Relaxed structures from a DFT study of Ge on Si's site at the stacking fault on (110) in MoSi2 (I4/mmm)

They can include metastable forms and reference structures, such as a clean host or a free molecule. Learned potentials proposed many of the starting structures, and made any amorphous part.

A guest at one site (GeMo44Si87), relaxed in r2SCAN:
132
Lattice="9.035 0 0 4.4965 7.8366 0 -2.2587 0 24.8242" pbc="T T T"
Si 1.114 0.645 1.173
Si 5.632 0.645 1.173
Mo 3.383 1.959 1.173
Mo 7.9 1.959 1.174
Si 5.651 3.273 1.172
Si 10.169 3.272 1.173
Si 3.362 4.563 1.173
Si 7.88 4.563 1.173
Mo 5.631 5.877 1.174
Mo 10.148 5.877 1.174
Si 7.899 7.191 1.173
Si 12.417 7.191 1.173
Si 2.269 1.313 3.434
Si 6.787 1.313 3.435
Si 4.497 2.604 3.433
Si 9.014 2.603 3.435
Mo 2.248 3.917 3.437
Mo 6.766 3.918 3.437
Si 4.517 5.232 3.435
Si 9.035 5.231 3.435
Si 6.744 6.521 3.435
Si 11.262 6.521 3.435
Mo 4.496 7.836 3.437
Mo 9.014 7.836 3.438
Si 1.111 0.642 5.693
Si 5.63 0.643 5.696
Mo 3.384 1.96 5.7
Mo 7.9 1.957 5.702
Si 5.654 3.273 5.697
Si 10.17 3.273 5.698
Si 3.361 4.561 5.697
Si 7.877 4.56 5.698
Mo 5.63 5.877 5.702
Mo 10.148 5.875 5.703
Si 7.902 7.19 5.698
Si 12.417 7.19 5.697
Si 2.282 1.316 7.935
Si 6.788 1.311 7.961
Si 4.498 2.607 7.961
Si 9.009 2.606 7.963
Mo 2.247 3.915 7.975
Mo 6.766 3.917 7.966
Si 4.52 5.227 7.963
Si 9.036 5.227 7.96
Si 6.743 6.52 7.962
Si 11.258 6.522 7.957
Mo 4.487 7.829 7.96
Mo 9.013 7.835 7.969
Ge 1.153 0.64 10.214
Si 5.658 0.656 10.217
Mo 3.403 1.967 10.217
Mo 7.883 1.97 10.217
Si 1.099 3.297 10.221
Si 5.626 3.268 10.216
Si 3.401 4.56 10.216
Si 7.9 4.565 10.216
Mo 5.635 5.857 10.218
Mo 10.147 5.878 10.216
Si 3.329 7.18 10.208
Si 7.9 7.17 10.215
Si 3.406 0.649 12.433
Si 7.918 0.65 12.433
Mo 1.122 1.971 12.442
Mo 5.642 1.959 12.439
Si 3.364 3.272 12.434
Si 7.881 3.272 12.435
Si 5.653 4.56 12.434
Si 10.168 4.57 12.44
Mo 3.372 5.879 12.43
Mo 7.89 5.878 12.437
Si 10.129 7.191 12.435
Si 5.611 7.171 12.464
Mo 2.259 0.001 14.677
Mo 6.777 0.001 14.676
Si 0.012 1.315 14.686
Si 4.53 1.313 14.686
Si 2.236 2.609 14.687
Si 6.754 2.608 14.687
Mo 4.507 3.921 14.676
Mo 9.025 3.921 14.678
Si 2.261 5.232 14.686
Si 6.778 5.23 14.688
Si 4.481 6.525 14.692
Si 9.002 6.527 14.687
Si -1.147 0.646 16.949
Mo 1.124 1.96 16.944
Mo 5.642 1.961 16.943
Si 3.395 3.276 16.949
Si 7.912 3.276 16.949
Si 1.101 4.564 16.949
Si 5.619 4.564 16.949
Mo 3.372 5.879 16.944
Mo 7.89 5.879 16.944
Si 5.643 7.194 16.95
Si 10.161 7.194 16.949
Si 3.371 0.646 16.95
Mo 2.259 0.001 19.209
Mo 6.776 0.001 19.209
Si 0.01 1.315 19.211
Si 4.528 1.315 19.211
Si 2.237 2.605 19.211
Si 6.755 2.605 19.211
Mo 4.507 3.919 19.209
Mo 9.024 3.919 19.208
Si 2.258 5.234 19.211
Si 6.776 5.234 19.211
Si 4.486 6.524 19.211
Si 9.003 6.524 19.211
Si -1.144 0.646 21.473
Si 3.373 0.646 21.473
Mo 1.124 1.96 21.472
Mo 5.641 1.96 21.472
Si 3.392 3.274 21.473
Si 7.91 3.274 21.473
Si 1.104 4.565 21.473
Si 5.621 4.565 21.473
Mo 3.372 5.878 21.472
Mo 7.89 5.878 21.472
Si 5.641 7.192 21.473
Si 10.158 7.192 21.473
Mo 2.259 0 23.735
Mo 6.776 0 23.735
Si 0.01 1.314 23.735
Si 4.527 1.314 23.735
Si 2.238 2.605 23.735
Si 6.756 2.605 23.735
Mo 4.507 3.918 23.735
Mo 9.024 3.918 23.735
Si 2.258 5.232 23.735
Si 6.775 5.232 23.735
Si 4.486 6.523 23.735
Si 9.004 6.523 23.735

A guest at one site (GeMo44Si87), relaxed in r2SCAN:
132
Lattice="9.035 0 0 4.4965 7.8366 0 -2.2587 0 24.8242" pbc="T T T"
Si 1.114 0.645 1.171
Si 5.632 0.645 1.172
Mo 3.383 1.959 1.172
Mo 7.9 1.959 1.172
Si 5.651 3.272 1.171
Si 10.169 3.272 1.172
Si 3.362 4.563 1.172
Si 7.881 4.564 1.169
Mo 5.631 5.877 1.172
Mo 10.149 5.877 1.172
Si 7.899 7.191 1.172
Si 12.417 7.19 1.172
Si 2.267 1.312 3.434
Si 6.787 1.313 3.435
Si 4.495 2.603 3.43
Si 9.014 2.604 3.434
Mo 2.248 3.918 3.436
Mo 6.768 3.919 3.434
Si 4.517 5.233 3.435
Si 9.036 5.232 3.435
Si 6.745 6.522 3.434
Si 11.261 6.521 3.435
Mo 4.496 7.835 3.436
Mo 9.014 7.836 3.436
Si 1.112 0.643 5.695
Si 5.629 0.642 5.699
Mo 3.374 1.953 5.688
Mo 7.9 1.958 5.704
Si 5.665 3.28 5.67
Si 10.171 3.274 5.698
Si 3.358 4.561 5.699
Si 7.882 4.564 5.701
Mo 5.631 5.876 5.704
Mo 10.15 5.878 5.702
Si 7.902 7.192 5.698
Si 12.419 7.192 5.697
Mo 0.003 0.001 7.975
Si 2.256 1.302 7.965
Si 6.814 1.294 7.965
Ge 4.51 2.614 7.963
Si 9.012 2.613 7.965
Mo 2.234 3.925 7.976
Mo 6.785 3.929 7.975
Si 9.036 5.229 7.965
Si 4.517 5.259 7.964
Si 6.749 6.52 7.965
Si 11.258 6.522 7.965
Mo 9.014 7.819 7.976
Si 1.143 0.647 10.222
Si 5.66 0.646 10.219
Mo 3.376 1.955 10.236
Mo 7.899 1.959 10.219
Si 1.104 3.27 10.22
Si 5.636 3.28 10.25
Si 3.391 4.565 10.218
Si 7.914 4.567 10.215
Mo 5.631 5.877 10.22
Mo 10.151 5.878 10.222
Si 3.352 7.188 10.22
Si 7.87 7.189 10.219
Si 3.403 0.645 12.438
Si 7.919 0.648 12.436
Mo 1.12 1.96 12.436
Mo 5.642 1.958 12.438
Si 3.361 3.272 12.436
Si 7.881 3.271 12.435
Si 5.65 4.571 12.444
Si 10.168 4.566 12.435
Mo 3.372 5.877 12.434
Mo 7.889 5.876 12.433
Si 5.61 7.19 12.435
Si 10.128 7.189 12.434
Mo 2.258 0 14.674
Mo 6.776 0 14.675
Si 0.011 1.312 14.685
Si 4.529 1.312 14.686
Si 2.235 2.607 14.685
Si 6.753 2.607 14.686
Mo 4.506 3.919 14.675
Mo 9.024 3.919 14.676
Si 2.26 5.23 14.685
Si 6.778 5.23 14.687
Si 4.483 6.526 14.686
Si 9.001 6.525 14.685
Si -1.147 0.644 16.947
Si 3.37 0.644 16.947
Mo 1.123 1.959 16.942
Mo 5.641 1.959 16.942
Si 3.394 3.274 16.948
Si 7.912 3.274 16.948
Si 1.101 4.563 16.947
Si 5.618 4.563 16.948
Mo 3.372 5.877 16.942
Mo 7.889 5.878 16.942
Si 5.642 7.193 16.948
Si 10.16 7.193 16.947
Mo 2.258 0 19.207
Mo 6.776 0 19.207
Si 0.01 1.314 19.209
Si 4.527 1.314 19.209
Si 2.237 2.604 19.209
Si 6.755 2.604 19.209
Mo 4.506 3.918 19.207
Mo 9.024 3.918 19.207
Si 2.258 5.233 19.209
Si 6.776 5.233 19.209
Si 4.485 6.523 19.209
Si 9.003 6.523 19.209
Si -1.145 0.646 21.472
Si 3.373 0.646 21.472
Mo 1.124 1.959 21.471
Mo 5.641 1.959 21.471
Si 3.392 3.273 21.471
Si 7.91 3.273 21.472
Si 1.104 4.564 21.472
Si 5.621 4.564 21.471
Mo 3.372 5.878 21.471
Mo 7.889 5.878 21.471
Si 5.64 7.191 21.472
Si 10.158 7.191 21.472
Mo 2.258 0 23.734
Mo 6.776 0 23.734
Si 0.009 1.314 23.733
Si 4.527 1.314 23.734
Si 2.238 2.604 23.733
Si 6.756 2.604 23.734
Mo 4.507 3.918 23.733
Mo 9.024 3.918 23.734
Si 2.258 5.232 23.734
Si 6.775 5.232 23.733
Si 4.486 6.523 23.734
Si 9.004 6.523 23.734

A guest at one site (GeMo44Si87), relaxed in r2SCAN:
132
Lattice="9.035 0 0 4.4965 7.8366 0 -2.2587 0 24.8242" pbc="T T T"
Si 1.113 0.643 1.167
Si 5.633 0.644 1.171
Mo 3.385 1.959 1.169
Mo 7.9 1.958 1.171
Si 5.652 3.272 1.171
Si 10.168 3.272 1.171
Si 3.363 4.563 1.171
Si 7.88 4.562 1.172
Mo 5.632 5.876 1.171
Mo 10.148 5.876 1.172
Si 7.9 7.189 1.171
Si 12.415 7.189 1.17
Si 2.281 1.319 3.408
Si 6.787 1.313 3.435
Si 4.5 2.605 3.438
Si 9.012 2.602 3.436
Mo 2.248 3.916 3.438
Mo 6.767 3.917 3.436
Si 4.518 5.231 3.435
Si 9.035 5.231 3.434
Si 6.743 6.519 3.436
Si 11.262 6.521 3.433
Mo 4.488 7.83 3.423
Mo 9.014 7.835 3.438
Ge 1.126 0.651 5.701
Si 5.63 0.651 5.702
Mo 3.402 1.969 5.708
Mo 7.886 1.966 5.707
Si 5.653 3.272 5.702
Si 10.169 3.303 5.703
Si 3.367 4.557 5.702
Si 7.875 4.559 5.702
Mo 5.631 5.859 5.708
Mo 10.152 5.878 5.708
Si 7.927 7.175 5.702
Si 12.404 7.182 5.702
Si 2.282 1.317 7.994
Si 6.789 1.311 7.969
Si 4.498 2.608 7.966
Si 9.01 2.605 7.968
Mo 2.248 3.917 7.979
Mo 6.767 3.918 7.981
Si 4.52 5.229 7.969
Si 9.037 5.229 7.97
Si 6.742 6.523 7.968
Si 11.26 6.524 7.971
Mo 4.488 7.831 7.995
Mo 9.013 7.836 7.978
Si 1.143 0.646 10.224
Si 5.662 0.648 10.22
Mo 3.386 1.961 10.224
Mo 7.9 1.96 10.223
Si 1.103 3.271 10.219
Si 5.622 3.271 10.219
Si 3.393 4.566 10.22
Si 7.909 4.565 10.219
Mo 5.632 5.877 10.223
Mo 10.148 5.877 10.221
Si 3.349 7.189 10.22
Si 7.87 7.188 10.219
Si 3.403 0.647 12.435
Si 7.919 0.648 12.435
Mo 1.123 1.96 12.433
Mo 5.641 1.959 12.433
Si 3.362 3.272 12.436
Si 7.879 3.272 12.434
Si 5.651 4.566 12.434
Si 10.168 4.566 12.435
Mo 3.371 5.878 12.432
Mo 7.889 5.878 12.433
Si 5.61 7.189 12.435
Si 10.127 7.19 12.434
Mo 2.258 0.001 14.673
Mo 6.775 0.001 14.673
Si 0.011 1.313 14.684
Si 4.529 1.313 14.684
Si 2.235 2.608 14.684
Si 6.752 2.608 14.684
Mo 4.506 3.92 14.673
Mo 9.024 3.919 14.673
Si 2.26 5.231 14.684
Si 6.777 5.231 14.684
Si 4.483 6.526 14.684
Si 9.001 6.526 14.684
Si -1.147 0.645 16.946
Si 3.37 0.645 16.946
Mo 1.123 1.96 16.94
Mo 5.641 1.96 16.94
Si 3.394 3.275 16.946
Si 7.911 3.275 16.946
Si 1.101 4.563 16.946
Si 5.618 4.564 16.946
Mo 3.372 5.878 16.94
Mo 7.889 5.878 16.94
Si 5.642 7.194 16.946
Si 10.16 7.194 16.946
Mo 2.258 0.001 19.205
Mo 6.776 0.001 19.205
Si 0.01 1.315 19.208
Si 4.527 1.315 19.208
Si 2.237 2.605 19.208
Si 6.755 2.605 19.208
Mo 4.506 3.919 19.205
Mo 9.024 3.919 19.205
Si 2.258 5.233 19.208
Si 6.776 5.233 19.208
Si 4.485 6.523 19.208
Si 9.003 6.523 19.208
Si -1.145 0.646 21.47
Si 3.373 0.646 21.47
Mo 1.124 1.959 21.469
Mo 5.641 1.959 21.469
Si 3.392 3.273 21.47
Si 7.91 3.273 21.47
Si 1.104 4.564 21.47
Si 5.621 4.564 21.47
Mo 3.372 5.878 21.469
Mo 7.889 5.878 21.469
Si 5.64 7.191 21.47
Si 10.158 7.191 21.47
Mo 2.259 0 23.733
Mo 6.776 -0.001 23.732
Si 0.01 1.313 23.732
Si 4.527 1.313 23.733
Si 2.24 2.605 23.73
Si 6.756 2.604 23.733
Mo 4.507 3.918 23.732
Mo 9.025 3.918 23.733
Si 2.258 5.232 23.733
Si 6.775 5.231 23.733
Si 4.487 6.522 23.733
Si 9.004 6.522 23.732

A guest at one site (GeMo44Si87), relaxed in r2SCAN:
132
Lattice="9.035 0 0 4.4965 7.8366 0 -2.2587 0 24.8242" pbc="T T T"
Ge 1.128 0.652 1.175
Si 5.632 0.652 1.175
Mo 3.402 1.969 1.176
Mo 7.886 1.966 1.176
Si 5.65 3.271 1.175
Si 10.167 3.301 1.175
Si 3.369 4.558 1.175
Si 7.877 4.56 1.175
Mo 5.631 5.859 1.176
Mo 10.152 5.878 1.176
Si 7.924 7.173 1.175
Si 12.401 7.181 1.175
Si 6.787 1.313 3.442
Si 4.5 2.604 3.439
Si 9.012 2.602 3.441
Mo 2.248 3.916 3.444
Mo 6.767 3.917 3.446
Si 4.518 5.231 3.442
Si 9.035 5.231 3.443
Si 6.744 6.519 3.441
Si 11.263 6.521 3.445
Mo 9.014 7.835 3.444
Si 2.281 1.319 3.469
Mo 4.489 7.83 3.459
Si 1.111 0.642 5.71
Si 5.631 0.643 5.706
Mo 3.385 1.959 5.714
Mo 7.9 1.958 5.712
Si 5.655 3.273 5.706
Si 10.171 3.274 5.706
Si 3.361 4.561 5.706
Si 7.878 4.561 5.705
Mo 5.632 5.876 5.712
Mo 10.148 5.876 5.711
Si 7.903 7.19 5.706
Si 12.418 7.19 5.707
Si 2.272 1.311 7.969
Si 6.789 1.311 7.968
Si 4.496 2.606 7.97
Si 9.012 2.606 7.968
Mo 2.249 3.917 7.979
Mo 6.766 3.917 7.98
Si 4.52 5.229 7.968
Si 9.037 5.229 7.968
Si 6.743 6.524 7.968
Si 11.26 6.524 7.969
Mo 4.497 7.835 7.98
Mo 9.014 7.836 7.979
Si 1.145 0.647 10.218
Si 5.662 0.647 10.218
Mo 3.383 1.959 10.22
Mo 7.901 1.959 10.22
Si 1.104 3.271 10.217
Si 5.622 3.271 10.218
Si 3.393 4.566 10.218
Si 7.91 4.566 10.218
Mo 5.631 5.878 10.22
Mo 10.149 5.877 10.22
Si 3.352 7.189 10.218
Si 7.87 7.189 10.217
Si 3.402 0.648 12.432
Si 7.92 0.648 12.432
Mo 1.123 1.959 12.43
Mo 5.641 1.959 12.43
Si 3.362 3.271 12.432
Si 7.879 3.271 12.432
Si 5.65 4.566 12.432
Si 10.168 4.566 12.432
Mo 3.371 5.878 12.43
Mo 7.889 5.878 12.43
Si 5.61 7.19 12.432
Si 10.127 7.19 12.432
Mo 2.258 0.001 14.67
Mo 6.775 0.001 14.67
Si 0.011 1.313 14.681
Si 4.529 1.313 14.681
Si 2.235 2.608 14.681
Si 6.752 2.608 14.681
Mo 4.506 3.919 14.67
Mo 9.024 3.919 14.67
Si 2.26 5.231 14.681
Si 6.777 5.231 14.681
Si 4.483 6.526 14.681
Si 9 6.526 14.681
Si -1.148 0.645 16.943
Si 3.37 0.645 16.943
Mo 1.123 1.96 16.937
Mo 5.641 1.96 16.938
Si 3.394 3.276 16.943
Si 7.911 3.275 16.943
Si 1.101 4.564 16.943
Si 5.618 4.564 16.943
Mo 3.371 5.879 16.938
Mo 7.889 5.879 16.938
Si 5.642 7.194 16.943
Si 10.159 7.194 16.943
Mo 2.258 0.001 19.203
Mo 6.775 0.001 19.202
Si 0.01 1.315 19.205
Si 4.527 1.315 19.205
Si 2.238 2.606 19.203
Si 6.754 2.605 19.205
Mo 4.506 3.92 19.202
Mo 9.024 3.919 19.203
Si 2.258 5.234 19.205
Si 6.775 5.233 19.205
Si 4.485 6.523 19.205
Si 9.002 6.523 19.205
Si -1.147 0.645 21.464
Si 3.373 0.646 21.468
Mo 1.126 1.961 21.465
Mo 5.641 1.96 21.467
Si 3.393 3.274 21.469
Si 7.909 3.274 21.468
Si 1.104 4.565 21.468
Si 5.62 4.564 21.469
Mo 3.372 5.877 21.467
Mo 7.888 5.877 21.467
Si 5.641 7.191 21.468
Si 10.156 7.191 21.467
Mo 2.258 0 23.733
Si 0.021 1.32 23.705
Si 4.527 1.313 23.732
Si 2.242 2.606 23.735
Si 6.754 2.604 23.733
Mo 4.508 3.919 23.731
Mo 9.024 3.918 23.733
Si 2.258 5.232 23.732
Si 6.775 5.232 23.731
Si 4.485 6.521 23.733
Si 9.004 6.522 23.73
Mo 11.264 7.831 23.718

A guest at one site (GeMo44Si87), relaxed in r2SCAN:
132
Lattice="9.035 0 0 4.4965 7.8366 0 -2.2587 0 24.8242" pbc="T T T"
Si 1.115 0.644 1.181
Si 5.631 0.643 1.178
Mo 3.375 1.953 1.194
Mo 7.9 1.958 1.179
Si 5.663 3.278 1.205
Si 10.169 3.272 1.178
Si 3.361 4.562 1.178
Si 7.884 4.564 1.176
Mo 5.631 5.876 1.179
Mo 10.15 5.877 1.181
Si 7.9 7.19 1.178
Si 12.417 7.19 1.18
Si 2.268 1.312 3.443
Si 6.788 1.312 3.442
Si 4.495 2.602 3.447
Si 9.015 2.603 3.443
Mo 2.248 3.917 3.446
Mo 6.768 3.918 3.447
Si 4.517 5.232 3.442
Si 9.036 5.231 3.442
Si 6.746 6.521 3.443
Si 11.262 6.52 3.442
Mo 4.496 7.835 3.445
Mo 9.015 7.834 3.446
Si 1.112 0.643 5.705
Si 5.63 0.643 5.705
Mo 3.383 1.958 5.711
Mo 7.901 1.958 5.711
Si 5.654 3.273 5.706
Si 10.172 3.273 5.705
Si 3.361 4.561 5.705
Si 7.879 4.562 5.707
Mo 5.632 5.876 5.71
Mo 10.149 5.876 5.711
Si 7.903 7.191 5.705
Si 12.42 7.191 5.705
Si 2.271 1.311 7.967
Si 6.789 1.311 7.967
Si 4.495 2.606 7.967
Si 9.012 2.606 7.967
Mo 2.249 3.917 7.978
Mo 6.766 3.917 7.978
Si 4.52 5.229 7.967
Si 9.038 5.229 7.967
Si 6.743 6.524 7.967
Si 11.261 6.524 7.967
Mo 4.497 7.836 7.978
Mo 9.014 7.836 7.978
Si 1.144 0.647 10.217
Si 5.662 0.647 10.217
Mo 3.383 1.959 10.218
Mo 7.901 1.959 10.218
Si 1.104 3.271 10.216
Si 5.622 3.271 10.216
Si 3.393 4.566 10.217
Si 7.91 4.565 10.217
Mo 5.632 5.877 10.218
Mo 10.149 5.877 10.218
Si 3.352 7.189 10.216
Si 7.87 7.189 10.216
Si 3.402 0.648 12.431
Si 7.92 0.648 12.431
Mo 1.123 1.959 12.429
Mo 5.641 1.959 12.429
Si 3.362 3.271 12.43
Si 7.879 3.271 12.43
Si 5.65 4.566 12.431
Si 10.168 4.566 12.431
Mo 3.371 5.878 12.429
Mo 7.889 5.878 12.429
Si 5.61 7.189 12.43
Si 10.128 7.19 12.431
Mo 2.258 0.001 14.669
Mo 6.775 0.001 14.669
Si 0.011 1.312 14.68
Si 4.529 1.313 14.68
Si 2.235 2.608 14.68
Si 6.752 2.608 14.68
Mo 4.506 3.919 14.669
Mo 9.024 3.919 14.669
Si 2.26 5.231 14.68
Si 6.777 5.231 14.68
Si 4.483 6.526 14.68
Si 9.001 6.526 14.68
Si -1.148 0.645 16.942
Si 3.37 0.645 16.942
Mo 1.123 1.96 16.936
Mo 5.641 1.96 16.937
Si 3.394 3.276 16.941
Si 7.911 3.275 16.942
Si 1.1 4.564 16.942
Si 5.619 4.564 16.94
Mo 3.371 5.879 16.937
Mo 7.889 5.879 16.936
Si 5.642 7.194 16.942
Si 10.159 7.194 16.942
Mo 2.258 0.001 19.201
Mo 6.774 0.001 19.202
Si 0.008 1.314 19.204
Si 4.527 1.314 19.205
Si 2.235 2.604 19.201
Si 6.755 2.605 19.204
Mo 4.508 3.921 19.2
Mo 9.023 3.92 19.201
Si 2.257 5.235 19.205
Si 6.776 5.234 19.205
Si 4.485 6.524 19.204
Si 9.002 6.523 19.205
Si 3.403 3.28 21.442
Si -1.145 0.646 21.466
Si 3.371 0.645 21.469
Mo 1.115 1.955 21.453
Mo 5.64 1.96 21.468
Si 7.909 3.273 21.469
Si 1.101 4.564 21.469
Si 5.624 4.566 21.471
Mo 3.371 5.878 21.468
Mo 7.89 5.879 21.466
Si 5.64 7.192 21.469
Si 10.157 7.192 21.467
Mo 6.779 0.001 23.736
Si -0.006 1.304 23.736
Si 4.552 1.296 23.736
Ge 2.252 2.612 23.736
Si 6.755 2.612 23.736
Mo 4.525 3.929 23.736
Mo 9.01 3.926 23.736
Si 6.774 5.231 23.736
Si 2.255 5.261 23.735
Si 4.493 6.518 23.736
Si 9.001 6.52 23.736
Mo 6.755 7.819 23.736
